Relaxed point defects in CuCNS (R3m)

Each is one defect in a periodic cell, named by the atoms that it adds and removes. Nearby atoms may have rearranged, and its site needn't be the most stable one. Unless it was free, the lattice is the bulk crystal's, which may come from another functional.

One S vacancy (C12Cu12N12S11, charge -1, atomic moments summing to 0.6 μB), loosely relaxed in r2SCAN:
47
Lattice="-7.5766 2.1872 -5.4589 -1.8942 -7.6552 -5.4589 -9.4708 1.0936 5.4589" pbc="T T T"
S -5.71 -5.532 -6.282
S -11.4 -2.26 -6.201
S -7.552 -2.244 -6.16
Cu -15.141 -4.479 -5.536
Cu -3.852 -4.444 -5.453
Cu -9.497 -1.259 -5.405
Cu -11.097 -4.378 -5.282
Cu -8.643 -4.061 -5.184
Cu -7.545 2.031 -5.167
N -5.542 -0.972 -3.679
N -15.122 -4.495 -3.642
N -3.823 -4.363 -3.564
N -13.181 -1.029 -3.597
N -11.258 2.166 -3.557
N -7.768 -4.204 -3.504
N -9.52 -1.172 -3.524
N -17.032 -1.148 -3.519
N -11.484 -4.408 -3.409
N -7.483 1.775 -3.284
C -15.113 -4.486 -2.469
C -5.542 -1.065 -2.509
C -3.818 -4.405 -2.392
C -9.536 -1.195 -2.352
C -13.194 -1.082 -2.426
C -11.232 2.145 -2.384
C -7.66 -4.293 -2.339
C -17.061 -1.142 -2.349
C -11.44 -4.483 -2.238
C -7.521 1.56 -2.128
S -15.092 2.221 -1.122
S -5.614 -1.092 -0.864
S -13.231 -1.134 -0.774
S -7.556 -4.416 -0.694
S -9.483 -1.171 -0.71
S -1.835 -1.196 -0.678
S -11.214 2.147 -0.729
S -11.38 -4.525 -0.581
Cu -7.599 1.304 -0.255
Cu -15.115 0.083 -0.111
Cu -5.671 -3.227 -0.031
Cu -3.74 -0.035 0.011
Cu -9.499 -3.344 0.054
Cu -11.343 -0.047 0.061
N -7.544 0.568 1.538
N -11.298 -0.032 1.953
C -7.528 0.303 2.688
C -11.288 -0.063 3.126

One Cu vacancy (C12Cu11N12S12, charge -1), relaxed in r2SCAN:
47
Lattice="-7.5766 2.1872 -5.4589 -1.8942 -7.6552 -5.4589 -9.4708 1.0936 5.4589" pbc="T T T"
N -9.314 -5.378 -8.98
C -9.397 -5.426 -7.813
S -5.695 -5.475 -6.191
S -11.383 -2.199 -6.208
S -7.596 -2.204 -6.2
S -9.477 -5.476 -6.146
Cu -13.281 -1.116 -5.462
Cu -5.703 -1.07 -5.462
Cu -15.2 -4.419 -5.438
Cu -11.391 -4.391 -5.442
Cu -7.586 -4.397 -5.425
Cu -9.497 -1.074 -5.445
N -15.092 -4.355 -3.555
N -11.369 -4.279 -3.561
N -3.773 -4.328 -3.57
N -17.015 -1.061 -3.565
N -13.227 -1.079 -3.581
N -9.437 -1.09 -3.563
N -5.647 -1.112 -3.579
N -11.358 2.206 -3.573
N -7.51 -4.34 -3.543
C -15.13 -4.368 -2.385
C -7.556 -4.365 -2.372
C -3.793 -4.354 -2.399
C -11.383 -4.284 -2.388
C -17.041 -1.087 -2.394
C -13.256 -1.095 -2.41
C -9.457 -1.092 -2.392
C -5.678 -1.115 -2.409
C -11.367 2.19 -2.402
S -11.381 -4.418 -0.751
S -13.289 -1.107 -0.76
S -5.716 -1.111 -0.757
S -1.934 -1.116 -0.774
S -7.61 -4.39 -0.722
S -9.476 -1.099 -0.739
S -15.188 2.187 -0.739
S -11.384 2.172 -0.748
Cu -13.225 -3.294 0.008
Cu -9.55 -3.294 0.01
Cu -11.392 -0.024 -0.009
Cu -7.589 0.006 0.032
Cu -3.809 -0.034 0.001
N -11.388 -0.017 1.874
N -7.483 -0.042 1.909
C -11.442 -0.046 3.046
C -7.494 -0.053 3.083

One interstitial N atom (C12Cu12N13S12, charge +1), loosely relaxed in r2SCAN:
49
Lattice="-7.5766 2.1872 -5.4589 -1.8942 -7.6552 -5.4589 -9.4708 1.0936 5.4589" pbc="T T T"
N -9.451 -5.354 -8.999
C -9.417 -5.382 -7.83
S -5.262 -6.078 -6.504
S -9.358 -5.42 -6.172
S -7.586 -2.115 -6.156
S -11.37 -2.199 -6.027
N -5.639 -4.705 -5.895
Cu -15.199 -4.379 -5.62
Cu -1.967 -7.537 -5.425
Cu -11.274 -4.415 -5.355
Cu -7.446 -4.29 -5.411
Cu -13.34 -1.151 -5.372
Cu -5.744 -0.977 -5.435
Cu -9.448 -1.148 -5.347
Cu -4.08 -3.939 -5.156
N -15.333 -4.663 -3.795
N -5.696 -1.043 -3.556
N -11.318 2.055 -3.563
N -11.349 -4.363 -3.474
N -7.578 -4.382 -3.526
N -17.028 -1.059 -3.522
N -13.299 -1.093 -3.494
N -9.408 -1.066 -3.477
N -3.572 -4.034 -3.357
C -15.322 -4.992 -2.676
C -7.607 -4.37 -2.358
C -5.709 -1.12 -2.389
C -17.058 -1.045 -2.353
C -11.31 2.147 -2.397
C -11.41 -4.315 -2.305
C -9.455 -1.063 -2.309
C -13.293 -1.021 -2.326
C -3.663 -4.2 -2.201
S -15.265 2.264 -0.792
S -7.659 -4.353 -0.705
S -11.48 -4.242 -0.652
S -5.754 -1.176 -0.732
S -1.82 -1.227 -0.678
S -9.483 -1.054 -0.658
S -13.251 -0.856 -0.679
S -11.311 2.276 -0.75
Cu -3.825 -0.343 0.028
Cu -7.552 0.051 -0.022
Cu -9.56 -3.251 0.058
Cu -11.322 0.118 0.076
N -7.56 0.061 1.852
N -11.293 0.079 1.96
C -7.641 0.052 3.018
C -11.306 -0.031 3.125

One interstitial N atom (C12Cu12N13S12, charge -1), loosely relaxed in r2SCAN:
49
Lattice="-7.5766 2.1872 -5.4589 -1.8942 -7.6552 -5.4589 -9.4708 1.0936 5.4589" pbc="T T T"
N -9.51 -5.492 -9.008
C -9.508 -5.502 -7.837
S -9.493 -5.501 -6.191
S -5.686 -5.442 -6.181
S -11.215 -2.358 -6.244
S -7.558 -2.216 -6.199
Cu -15.226 -4.418 -5.431
Cu -11.407 -4.408 -5.441
Cu -7.611 -4.395 -5.445
Cu -9.538 -1.187 -5.441
Cu -7.668 2.157 -5.43
N -13.031 -0.991 -3.77
N -5.498 -1.152 -3.655
N -11.399 -4.494 -3.554
N -7.642 -4.417 -3.558
N -3.73 -4.24 -3.604
N -17.077 -1.101 -3.563
N -9.379 -1.055 -3.557
N -15.148 -4.394 -3.546
N -11.269 2.243 -3.54
C -5.393 -1.721 -2.594
C -13.122 -1.033 -2.601
C -4.153 -3.869 -2.521
C -11.411 -4.466 -2.383
C -7.702 -4.453 -2.387
C -15.163 -4.385 -2.374
C -17.07 -1.117 -2.391
C -9.446 -1.091 -2.387
C -11.339 2.199 -2.371
N -5.065 -2.934 -2.048
S -13.266 -1.098 -0.96
S -11.441 -4.415 -0.733
S -7.703 -4.449 -0.743
S -9.537 -1.131 -0.737
S -1.963 -1.133 -0.747
S -5.773 -0.909 -0.739
S -11.427 2.145 -0.722
S -15.225 2.159 -0.706
Cu -5.167 -2.991 -0.152
Cu -9.555 -3.322 0.012
Cu -13.287 -3.198 0.002
Cu -15.112 -0.05 -0.049
Cu -11.445 -0.043 0.007
Cu -3.924 0.011 0.042
Cu -7.632 -0.031 0.051
N -11.424 -0.045 1.888
N -7.732 0.06 1.933
C -11.427 -0.043 3.06
C -7.695 0.03 3.104

One interstitial N atom (C12Cu12N13S12, charge -3), loosely relaxed in r2SCAN:
49
Lattice="-7.5766 2.1872 -5.4589 -1.8942 -7.6552 -5.4589 -9.4708 1.0936 5.4589" pbc="T T T"
N -9.431 -5.424 -9.056
C -9.486 -5.433 -7.884
S -7.753 -2.243 -6.271
S -9.537 -5.505 -6.243
S -5.756 -5.478 -6.21
S -11.487 -2.295 -6.198
Cu -6.047 -1.061 -5.626
Cu -7.65 -4.401 -5.477
Cu -7.692 2.086 -5.469
Cu -3.846 -4.51 -5.404
Cu -15.202 -4.373 -5.437
Cu -11.406 -4.442 -5.429
Cu -10.041 -0.77 -5.324
Cu -12.967 -0.494 -4.972
N -5.496 -0.891 -3.822
N -11.297 -4.362 -3.559
N -15.167 -4.273 -3.557
N -7.602 -4.35 -3.598
N -17.064 -1.122 -3.621
N -3.777 -4.723 -3.533
N -9.55 -1.142 -3.546
N -11.349 2.324 -3.507
N -12.94 -1.323 -3.356
C -4.488 -1.305 -3.328
N -3.494 -1.832 -2.776
C -3.807 -4.615 -2.366
C -11.342 -4.383 -2.39
C -7.644 -4.397 -2.426
C -15.193 -4.286 -2.384
C -17.123 -1.148 -2.45
C -9.517 -1.148 -2.37
C -11.391 2.285 -2.332
C -13.04 -1.33 -2.182
S -7.65 -4.414 -0.791
S -5.824 -1.089 -0.824
S -1.966 -1.022 -0.777
S -15.186 2.201 -0.753
S -11.384 -4.422 -0.748
S -9.5 -1.098 -0.728
S -11.426 2.154 -0.686
S -13.225 -1.188 -0.561
Cu -9.494 -3.291 -0.04
Cu -7.5 -0.092 0.109
Cu -11.295 0.021 0.131
Cu -3.922 -0.497 0.18
N -7.698 0.297 1.909
N -10.895 0.288 1.99
C -11.734 -0.099 2.82
C -7.66 0.214 3.076

One interstitial S atom (C12Cu12N12S13, charge -2), loosely relaxed in r2SCAN:
49
Lattice="-7.5766 2.1872 -5.4589 -1.8942 -7.6552 -5.4589 -9.4708 1.0936 5.4589" pbc="T T T"
N -9.47 -5.42 -9.069
C -9.465 -5.476 -7.898
S -9.463 -5.547 -6.246
S -5.64 -5.463 -6.182
S -11.398 -2.284 -6.237
S -7.692 -2.246 -6.222
Cu -7.579 -4.434 -5.475
Cu -9.599 -0.996 -5.461
Cu -7.685 2.016 -5.493
Cu -15.134 -4.399 -5.403
Cu -11.318 -4.44 -5.449
Cu -6.495 -0.69 -5.147
N -3.668 -4.527 -3.591
N -11.219 -4.378 -3.572
N -7.549 -4.403 -3.59
N -13.141 -1.231 -3.598
N -9.586 -1.179 -3.592
N -16.975 -1.12 -3.578
N -15.115 -4.189 -3.531
N -11.325 2.199 -3.455
S -3.895 -1.072 -3.294
N -6.525 -0.859 -3.28
C -5.56 -1.002 -2.515
C -3.734 -4.512 -2.422
C -11.263 -4.407 -2.401
C -7.557 -4.404 -2.418
C -15.121 -4.235 -2.36
C -13.091 -1.235 -2.425
C -9.488 -1.191 -2.425
C -17.055 -1.125 -2.409
C -11.346 2.198 -2.282
S -11.317 -4.451 -0.756
S -7.538 -4.412 -0.77
S -9.404 -1.165 -0.777
S -13.127 -1.122 -0.781
S -1.974 -1.103 -0.816
S -5.65 -1.119 -0.717
S -15.123 2.183 -0.721
S -11.352 2.133 -0.63
Cu -13.182 -3.274 -0.005
Cu -9.441 -3.327 -0.001
Cu -5.659 -3.24 -0.011
Cu -7.492 -0.099 0.025
Cu -11.212 -0.054 0.113
Cu -3.783 -0.369 0.186
N -7.502 0.009 1.909
N -10.739 -0.012 1.987
C -11.653 -0.021 2.826
C -7.533 -0.002 3.079

One interstitial S atom (C12Cu12N12S13, charge -1, atomic moments summing to 0.8 μB), loosely relaxed in r2SCAN:
49
Lattice="-7.5766 2.1872 -5.4589 -1.8942 -7.6552 -5.4589 -9.4708 1.0936 5.4589" pbc="T T T"
N -9.501 -5.466 -9.067
C -9.482 -5.51 -7.896
S -9.465 -5.568 -6.242
S -5.637 -5.469 -6.161
S -11.39 -2.295 -6.227
S -7.711 -2.279 -6.222
Cu -7.587 -4.472 -5.457
Cu -9.588 -0.998 -5.484
Cu -7.698 2.01 -5.499
Cu -15.128 -4.399 -5.392
Cu -11.318 -4.446 -5.442
Cu -6.613 -0.672 -5.119
N -3.673 -4.505 -3.584
N -11.227 -4.407 -3.565
N -7.549 -4.408 -3.575
N -13.123 -1.198 -3.595
N -16.974 -1.104 -3.577
N -9.551 -1.124 -3.609
N -15.106 -4.224 -3.518
N -11.313 2.264 -3.481
S -3.926 -1.049 -3.333
N -6.475 -0.83 -3.265
C -5.531 -0.993 -2.478
C -3.733 -4.51 -2.415
C -11.271 -4.43 -2.395
C -7.551 -4.414 -2.403
C -13.064 -1.214 -2.423
C -9.463 -1.159 -2.442
C -17.051 -1.114 -2.409
C -15.117 -4.274 -2.348
C -11.335 2.215 -2.31
S -7.529 -4.42 -0.753
S -9.346 -1.194 -0.798
S -13.115 -1.133 -0.778
S -1.998 -1.093 -0.842
S -11.324 -4.465 -0.746
S -5.598 -1.121 -0.704
S -11.35 2.133 -0.657
S -15.128 2.169 -0.701
Cu -9.446 -3.359 -0.001
Cu -13.175 -3.278 0
Cu -5.649 -3.252 -0.01
Cu -7.443 -0.116 0.044
Cu -11.16 -0.084 0.068
Cu -3.78 -0.077 0.108
N -7.527 -0.05 1.929
N -10.851 -0.041 1.946
C -11.705 -0.019 2.849
C -7.559 -0.056 3.099

One interstitial Cu atom (C12Cu13N12S12, charge +1), relaxed in r2SCAN:
49
Lattice="-7.5766 2.1872 -5.4589 -1.8942 -7.6552 -5.4589 -9.4708 1.0936 5.4589" pbc="T T T"
N -9.442 -5.459 -8.942
C -9.454 -5.465 -7.771
S -5.69 -5.526 -6.219
S -11.361 -2.216 -6.156
S -7.631 -2.182 -6.225
S -9.483 -5.471 -6.112
Cu -15.141 -4.42 -5.454
Cu -7.571 -4.378 -5.471
Cu -13.317 -1.126 -5.457
Cu -5.715 -1.108 -5.456
Cu -11.391 -4.407 -5.387
Cu -3.809 -4.385 -5.44
Cu -9.488 -1.074 -5.419
Cu -7.609 2.151 -5.365
Cu -5.653 -3.257 -4.103
N -15.104 -4.347 -3.581
N -17.01 -1.081 -3.587
N -13.24 -1.09 -3.582
N -11.332 2.208 -3.553
N -11.368 -4.348 -3.506
N -7.337 -4.254 -3.547
N -3.956 -4.247 -3.512
N -5.666 -1.304 -3.52
N -9.419 -1.078 -3.544
C -15.13 -4.382 -2.412
C -7.503 -4.344 -2.377
C -17.052 -1.089 -2.418
C -13.244 -1.093 -2.413
C -9.441 -1.082 -2.374
C -11.345 2.193 -2.383
C -11.402 -4.366 -2.337
C -3.846 -4.341 -2.336
C -5.69 -1.157 -2.344
S -13.23 -1.082 -0.76
S -11.398 -4.402 -0.677
S -7.644 -4.42 -0.745
S -9.473 -1.099 -0.719
S -5.711 -1.074 -0.705
S -1.909 -1.1 -0.721
S -15.174 2.171 -0.673
S -11.358 2.178 -0.728
Cu -9.52 -3.275 -0.002
Cu -11.351 0.001 0.029
Cu -3.797 -0.035 0.03
Cu -7.623 0.008 0.078
N -11.329 0.014 1.911
N -7.542 -0.013 1.958
C -11.351 0.001 3.081
C -7.574 -0.035 3.128

One interstitial C atom (C13Cu12N12S12, charge +2), loosely relaxed in r2SCAN:
49
Lattice="-7.5766 2.1872 -5.4589 -1.8942 -7.6552 -5.4589 -9.4708 1.0936 5.4589" pbc="T T T"
N -9.466 -5.525 -8.991
C -9.492 -5.536 -7.821
S -11.375 -2.202 -6.282
S -9.505 -5.5 -6.157
S -5.734 -5.501 -6.192
S -7.618 -2.229 -6.167
Cu -3.792 -4.551 -5.537
Cu -11.387 -4.371 -5.509
Cu -15.208 -4.407 -5.442
Cu -7.636 -4.393 -5.444
Cu -13.287 -1.213 -5.406
Cu -5.655 -1.228 -5.449
Cu -9.441 -1.067 -5.42
Cu -7.598 2.114 -5.42
N -4.001 -3.9 -3.743
N -15.126 -4.389 -3.561
N -7.533 -4.39 -3.556
N -11.397 -4.263 -3.611
N -13.308 -0.869 -3.592
N -11.459 2.16 -3.581
N -5.311 -1.74 -3.47
N -17.064 -1.118 -3.539
N -9.458 -1.097 -3.535
C -4.621 -2.852 -3.187
C -15.149 -4.405 -2.393
C -11.387 -4.355 -2.444
C -7.574 -4.407 -2.386
C -5.7 -1.183 -2.362
C -17.07 -1.12 -2.37
C -9.468 -1.111 -2.365
C -13.256 -0.969 -2.429
C -11.429 2.17 -2.412
C -4.109 -3.802 -2.338
S -11.359 -4.456 -0.784
S -13.178 -1.128 -0.794
S -5.801 -1.022 -0.808
S -11.386 2.201 -0.756
S -7.612 -4.398 -0.727
S -9.493 -1.153 -0.706
S -1.978 -1.098 -0.731
S -15.169 2.073 -0.647
Cu -9.524 -3.348 0.04
Cu -11.344 0.034 0.016
Cu -3.838 -0.009 -0.001
Cu -7.688 0.016 0.092
N -11.34 0.033 1.898
N -7.55 -0.081 1.981
C -11.375 0.015 3.068
C -7.576 -0.113 3.151

One interstitial C atom (C13Cu12N12S12, charge +1, atomic moments summing to 0.6 μB), loosely relaxed in r2SCAN:
49
Lattice="-7.5766 2.1872 -5.4589 -1.8942 -7.6552 -5.4589 -9.4708 1.0936 5.4589" pbc="T T T"
N -9.49 -5.474 -8.996
C -9.501 -5.511 -7.826
S -11.363 -2.176 -6.255
S -9.504 -5.52 -6.168
S -5.747 -5.508 -6.196
S -7.609 -2.229 -6.167
Cu -3.814 -4.516 -5.492
Cu -11.405 -4.388 -5.495
Cu -15.203 -4.424 -5.44
Cu -7.648 -4.409 -5.437
Cu -5.644 -1.235 -5.422
Cu -9.441 -1.064 -5.412
Cu -7.603 2.128 -5.423
N -4.062 -3.889 -3.69
N -15.123 -4.399 -3.561
N -7.559 -4.403 -3.554
N -11.414 -4.279 -3.595
N -13.276 -1.011 -3.609
N -11.443 2.141 -3.592
N -5.28 -1.688 -3.466
N -17.068 -1.115 -3.537
N -9.436 -1.099 -3.529
C -4.654 -2.807 -3.144
C -5.693 -0.918 -2.461
C -15.153 -4.41 -2.392
C -7.599 -4.417 -2.383
C -11.409 -4.347 -2.427
C -17.069 -1.122 -2.366
C -13.236 -1.055 -2.442
C -9.443 -1.115 -2.358
C -11.42 2.155 -2.423
C -4.113 -3.773 -2.303
S -11.375 -4.433 -0.765
S -13.182 -1.126 -0.8
S -5.768 -1.148 -0.833
S -11.4 2.179 -0.768
S -7.623 -4.422 -0.728
S -9.46 -1.135 -0.704
S -1.956 -1.103 -0.739
S -15.189 2.075 -0.645
Cu -9.517 -3.328 0.039
Cu -5.753 -3.313 -0.017
Cu -11.343 0.01 0.009
Cu -3.902 -0.049 -0.021
Cu -7.553 -0.035 0.089
N -11.327 0.023 1.893
N -7.538 -0.082 1.982
C -11.364 0.005 3.063
C -7.578 -0.111 3.151

N in place of one S atom (C12Cu12N13S11, charge -1), relaxed in r2SCAN:
48
Lattice="-7.5766 2.1872 -5.4589 -1.8942 -7.6552 -5.4589 -9.4708 1.0936 5.4589" pbc="T T T"
N -9.415 -5.434 -8.939
C -9.471 -5.47 -7.755
N -9.519 -5.5 -6.476
S -5.756 -5.471 -6.197
S -11.359 -2.252 -6.205
S -7.625 -2.253 -6.205
Cu -5.746 -1.117 -5.46
Cu -8.137 -4.699 -5.372
Cu -10.873 -4.604 -5.381
Cu -15.125 -4.393 -5.443
Cu -3.838 -4.405 -5.45
Cu -9.489 -1.109 -5.431
Cu -7.581 2.174 -5.361
N -15.088 -4.353 -3.556
N -11.229 -4.413 -3.569
N -7.665 -4.429 -3.593
N -3.765 -4.331 -3.565
N -17.007 -1.056 -3.564
N -13.225 -1.08 -3.587
N -5.65 -1.102 -3.574
N -11.359 2.185 -3.559
N -9.453 -1.078 -3.548
C -15.129 -4.381 -2.384
C -11.315 -4.39 -2.398
C -7.62 -4.403 -2.421
C -3.771 -4.361 -2.392
C -17.052 -1.079 -2.393
C -13.249 -1.091 -2.415
C -9.471 -1.077 -2.375
C -5.674 -1.095 -2.401
C -11.364 2.169 -2.386
S -7.589 -4.382 -0.766
S -13.275 -1.101 -0.763
S -5.746 -1.07 -0.754
S -11.386 -4.391 -0.743
S -9.444 -1.057 -0.729
S -1.894 -1.098 -0.726
S -15.165 2.184 -0.735
S -11.324 2.18 -0.74
Cu -9.496 -3.264 0.006
Cu -5.671 -3.284 -0.02
Cu -11.377 -0.017 0.015
Cu -3.83 -0.009 0.012
Cu -7.53 0.546 0.088
N -11.347 0.005 1.906
N -7.533 0.14 1.898
C -11.365 -0.003 3.079
C -7.557 0.054 3.068

N in place of one Cu atom (C12Cu11N13S12, charge -2), loosely relaxed in r2SCAN:
48
Lattice="-7.5766 2.1872 -5.4589 -1.8942 -7.6552 -5.4589 -9.4708 1.0936 5.4589" pbc="T T T"
N -10.316 -4.861 -9.624
N -9.688 -5.315 -8.731
C -8.96 -5.874 -7.873
S -11.387 -2.189 -6.298
S -9.372 -5.541 -6.183
S -5.665 -5.466 -6.196
S -7.605 -2.226 -6.234
Cu -11.201 -4.416 -5.601
Cu -5.708 -1.168 -5.462
Cu -9.506 -1.059 -5.494
Cu -15.112 -4.448 -5.439
Cu -7.611 -4.438 -5.37
N -11.309 -4.14 -3.733
N -14.983 -4.353 -3.553
N -3.718 -4.197 -3.647
N -5.64 -1.258 -3.588
N -17.08 -1.118 -3.602
N -13.195 -1.064 -3.635
N -9.428 -1.062 -3.601
N -11.446 2.153 -3.618
N -7.405 -4.29 -3.515
C -11.314 -4.167 -2.559
C -3.767 -4.234 -2.477
C -13.237 -1.079 -2.464
C -15.081 -4.371 -2.385
C -17.079 -1.128 -2.429
C -9.432 -1.071 -2.428
C -5.707 -1.15 -2.423
C -11.424 2.157 -2.447
C -7.494 -4.346 -2.346
S -11.375 -4.428 -0.932
S -1.935 -1.116 -0.861
S -13.279 -1.113 -0.818
S -9.443 -1.11 -0.772
S -5.757 -1.093 -0.773
S -11.321 2.189 -0.801
S -7.589 -4.403 -0.699
S -15.168 2.151 -0.622
Cu -13.171 -3.335 -0.064
Cu -11.377 -0.012 -0.089
Cu -9.581 -3.319 -0.027
Cu -5.669 -3.258 -0.048
Cu -3.815 -0.025 -0.047
Cu -7.616 0.078 0.153
N -11.417 -0.05 1.789
N -7.579 -0.157 2.024
C -11.472 -0.09 2.961
C -7.556 -0.118 3.198

S in place of one N atom (C12Cu12N11S13, charge +1), loosely relaxed in r2SCAN:
48
Lattice="-7.5766 2.1872 -5.4589 -1.8942 -7.6552 -5.4589 -9.4708 1.0936 5.4589" pbc="T T T"
S -8.828 -5.078 -9.032
C -9.274 -5.355 -7.583
S -5.711 -5.5 -6.189
S -11.404 -2.207 -6.191
S -7.623 -2.201 -6.198
S -9.581 -5.54 -6.047
Cu -13.307 -1.124 -5.453
Cu -15.134 -4.382 -5.429
Cu -11.502 -4.357 -5.427
Cu -7.577 -4.38 -5.435
Cu -3.842 -4.378 -5.433
Cu -9.519 -1.125 -5.438
Cu -5.725 -1.149 -5.44
N -15.028 -4.376 -3.552
N -7.596 -4.385 -3.56
N -3.775 -4.38 -3.559
N -11.341 -4.333 -3.563
N -13.266 -1.105 -3.572
N -9.441 -1.067 -3.563
N -5.694 -1.084 -3.564
N -16.993 -0.979 -3.561
N -11.344 2.195 -3.573
C -15.088 -4.385 -2.383
C -7.618 -4.399 -2.39
C -3.801 -4.39 -2.389
C -11.363 -4.343 -2.394
C -13.293 -1.115 -2.403
C -9.469 -1.078 -2.394
C -5.712 -1.106 -2.395
C -17.031 -1.031 -2.393
C -11.368 2.178 -2.404
S -7.622 -4.397 -0.735
S -11.397 -4.338 -0.742
S -13.315 -1.125 -0.746
S -9.528 -1.087 -0.739
S -5.704 -1.124 -0.738
S -1.985 -1.141 -0.742
S -15.137 2.142 -0.737
S -11.395 2.139 -0.748
Cu -9.485 -3.257 0.018
Cu -7.605 -0.135 0.033
Cu -11.449 -0.044 0.01
Cu -3.846 -0.014 0.008
N -11.382 -0.01 1.889
N -7.518 -0.004 1.901
C -11.403 -0.021 3.058
C -7.543 -0.011 3.07
Cu -9.542 1.052 5.222

Cu in place of one N atom (C12Cu13N11S12, charge +2), loosely relaxed in r2SCAN:
48
Lattice="-7.5766 2.1872 -5.4589 -1.8942 -7.6552 -5.4589 -9.4708 1.0936 5.4589" pbc="T T T"
C -9.455 -5.846 -8.009
S -9.486 -5.535 -6.467
S -5.734 -5.47 -6.17
S -7.641 -2.253 -6.221
S -11.324 -2.197 -6.104
Cu -7.638 -4.415 -5.476
Cu -11.376 -4.379 -5.429
Cu -3.862 -4.363 -5.365
Cu -15.031 -4.323 -5.413
Cu -13.256 -1.156 -5.398
Cu -5.831 -1.063 -5.41
Cu -9.408 -1.021 -5.416
Cu -7.56 0.441 -3.743
N -7.7 -4.426 -3.59
N -17.01 -1.073 -3.585
N -11.205 -4.417 -3.543
N -3.737 -4.367 -3.48
N -15.082 -4.333 -3.536
N -13.298 -1.081 -3.508
N -9.153 -0.881 -3.518
N -5.964 -0.923 -3.495
N -11.316 2.202 -3.549
C -15.14 -4.35 -2.368
C -11.304 -4.382 -2.378
C -7.638 -4.408 -2.422
C -17.059 -1.105 -2.418
C -9.364 -1.027 -2.358
C -11.317 2.194 -2.38
C -3.737 -4.367 -2.31
C -13.356 -1.079 -2.339
C -5.816 -1.054 -2.325
S -7.58 -4.366 -0.765
S -11.411 -4.329 -0.719
S -13.372 -1.092 -0.677
S -9.56 -1.107 -0.738
S -5.704 -1.124 -0.691
S -1.98 -1.06 -0.742
S -15.057 2.216 -0.706
S -11.308 2.16 -0.721
Cu -9.478 -3.31 -0.002
Cu -11.48 -0.019 0.014
Cu -7.645 -0.045 0.049
Cu -3.855 0.033 0.033
N -11.377 -0.015 1.888
N -7.587 0.11 1.926
C -11.396 -0.005 3.056
C -7.556 0.056 3.092
Cu -9.47 1.049 5.102

Cu in place of one N atom (C12Cu13N11S12, charge -2), loosely relaxed in r2SCAN:
48
Lattice="-7.5766 2.1872 -5.4589 -1.8942 -7.6552 -5.4589 -9.4708 1.0936 5.4589" pbc="T T T"
Cu -8.609 -5.719 -9.748
S -9.411 -5.472 -6.424
S -11.372 -2.248 -6.255
S -5.647 -5.461 -6.195
S -7.604 -2.2 -6.228
Cu -11.235 -4.521 -5.546
Cu -7.661 -4.478 -5.481
Cu -5.711 -1.18 -5.503
Cu -15.036 -4.265 -5.422
Cu -9.468 -0.989 -5.341
N -11.397 -4.282 -3.675
N -13.231 -1.062 -3.653
N -3.684 -4.353 -3.61
N -7.501 -4.347 -3.608
N -5.539 -1.31 -3.629
N -17.056 -1.143 -3.594
N -14.899 -4.24 -3.542
N -9.717 -1.436 -3.501
Cu -8.395 0.513 -3.394
C -11.401 -4.286 -2.501
C -5.601 -1.214 -2.461
C -13.236 -1.097 -2.481
C -9.241 -0.876 -2.503
C -7.174 1.55 -2.528
C -11.427 2.212 -2.46
C -7.543 -4.359 -2.436
C -3.743 -4.379 -2.439
C -15.011 -4.306 -2.376
C -17.059 -1.129 -2.42
S -11.365 -4.45 -0.859
S -7.584 -4.331 -0.785
S -13.238 -1.112 -0.833
S -5.723 -1.093 -0.832
S -1.931 -1.103 -0.812
S -11.364 2.187 -0.814
S -9.431 -1.107 -0.735
S -15.048 2.184 -0.538
Cu -5.627 -3.246 -0.08
Cu -3.831 -0.065 -0.054
Cu -13.154 -3.296 -0.03
Cu -9.582 -3.274 -0.025
Cu -11.272 -0.013 -0.04
Cu -8.35 0.531 0.341
N -11.494 0.016 1.827
N -3.889 0.052 1.827
N -8.116 0.456 2.199
C -11.559 -0.042 2.999
C -7.875 0.293 3.336

Cu in place of one N atom (C12Cu13N11S12, charge +1, atomic moments summing to 0.7 μB), relaxed in r2SCAN:
48
Lattice="-7.5766 2.1872 -5.4589 -1.8942 -7.6552 -5.4589 -9.4708 1.0936 5.4589" pbc="T T T"
Cu -9.601 -5.224 -10.342
C -9.497 -5.662 -8.498
S -9.506 -5.513 -6.854
S -5.775 -5.467 -6.188
S -7.618 -2.248 -6.222
S -11.322 -2.224 -6.098
Cu -7.828 -4.506 -5.577
Cu -11.21 -4.483 -5.432
Cu -15.122 -4.375 -5.442
Cu -3.888 -4.368 -5.363
Cu -13.266 -1.175 -5.399
Cu -9.42 -1.033 -5.405
Cu -5.793 -1.024 -5.435
N -7.767 -4.463 -3.671
Cu -7.546 0.226 -3.706
N -15.14 -4.343 -3.556
N -16.979 -1.086 -3.583
N -11.174 -4.526 -3.514
N -3.779 -4.36 -3.471
N -13.287 -1.107 -3.504
N -9.198 -0.986 -3.487
N -5.892 -0.994 -3.5
N -11.319 2.208 -3.509
C -7.669 -4.428 -2.503
C -15.178 -4.363 -2.386
C -17.039 -1.098 -2.415
C -11.304 -4.493 -2.349
C -3.753 -4.376 -2.301
C -13.316 -1.085 -2.333
C -9.387 -1.071 -2.315
C -5.758 -1.094 -2.322
C -11.309 2.192 -2.339
S -7.57 -4.394 -0.844
S -15.144 2.233 -0.793
S -11.42 -4.343 -0.689
S -13.329 -1.076 -0.671
S -9.514 -1.109 -0.688
S -5.693 -1.132 -0.687
S -1.892 -1.024 -0.664
S -11.291 2.184 -0.683
Cu -7.62 0.301 -0.057
Cu -9.448 -3.353 -0.004
Cu -11.435 0.002 0.082
Cu -3.815 0.022 0.064
N -7.577 0.186 1.841
N -11.324 0.04 1.967
C -7.567 0.093 3.009
C -11.335 0.051 3.138
